Relaxed point defects in MnAl2O4 (Fd-3m)

Each is one defect in a periodic cell, named by the atoms that it adds and removes. Nearby atoms may have rearranged, and its site needn't be the most stable one. Unless it was free, the lattice is the bulk crystal's, which may come from another functional.

One interstitial F atom (Al16FMn8O32, net moment 1 μB), relaxed in r2SCAN+U with the lattice free:
57
Lattice="-8.1996 0.0251 -0.0261 -0.0251 8.2291 0.0765 -0.0261 -0.0767 -8.2651" pbc="T T T"
Al -4.095 -0.032 -8.26
Al -2.059 2.032 -8.242
Al -6.201 6.147 -8.15
O -2.151 0.124 -8.095
O -3.963 1.905 -8.096
Al -0.053 4.115 -8.019
O -6.334 4.225 -8.019
O -8.102 6.123 -7.868
Mn -7.239 1.023 -7.269
Mn -3.076 5.086 -7.182
O -3.936 0.136 -6.339
Al -2.029 -0.021 -6.187
Al -4.1 2.044 -6.191
O -2.107 1.967 -6.238
Al -6.184 4.058 -6.153
O -8.154 4.17 -6.19
O -6.304 5.969 -6.211
O -6.015 2.123 -6.087
O -4.295 3.942 -6.063
Al -0.041 6.131 -6.048
O -1.987 6.297 -5.988
O -0.156 8.022 -5.969
Mn -5.146 7.198 -5.133
Mn -1.072 3.003 -4.752
O -8.032 1.702 -4.273
O -4.258 2.142 -4.278
O -6.053 3.888 -4.271
Al -6.154 1.964 -4.185
O -2.392 4.257 -4.188
O -0.204 6.245 -4.182
O -1.968 8.049 -4.194
Al -4.207 4.087 -4.139
Al -2.157 6.155 -4.108
Al -8.229 8.125 -4.097
O -6.266 0.054 -3.963
O -4.072 6.027 -3.913
Mn -3.088 1 -3.109
Mn -7.132 5.123 -3.13
O -0.476 3.551 -3.041
O -6.353 1.923 -2.262
O -8.113 0.115 -2.232
O -4.013 4.195 -2.19
O -2.235 5.97 -2.201
Al -0.059 1.963 -2.128
Al -2.103 4.064 -2.109
Al -4.149 6.156 -1.997
Al -6.178 8.212 -1.987
O -1.992 2.131 -1.855
O -6.037 6.317 -1.827
O -4.248 8.105 -1.833
F -8.15 4.858 -1.409
Mn -5.224 3.078 -0.987
Mn -1.078 7.105 -0.926
O -0.089 2.323 -0.233
O -1.903 4.006 -0.154
O -4.236 6.341 -0.057
O -6.024 8.147 -0.057
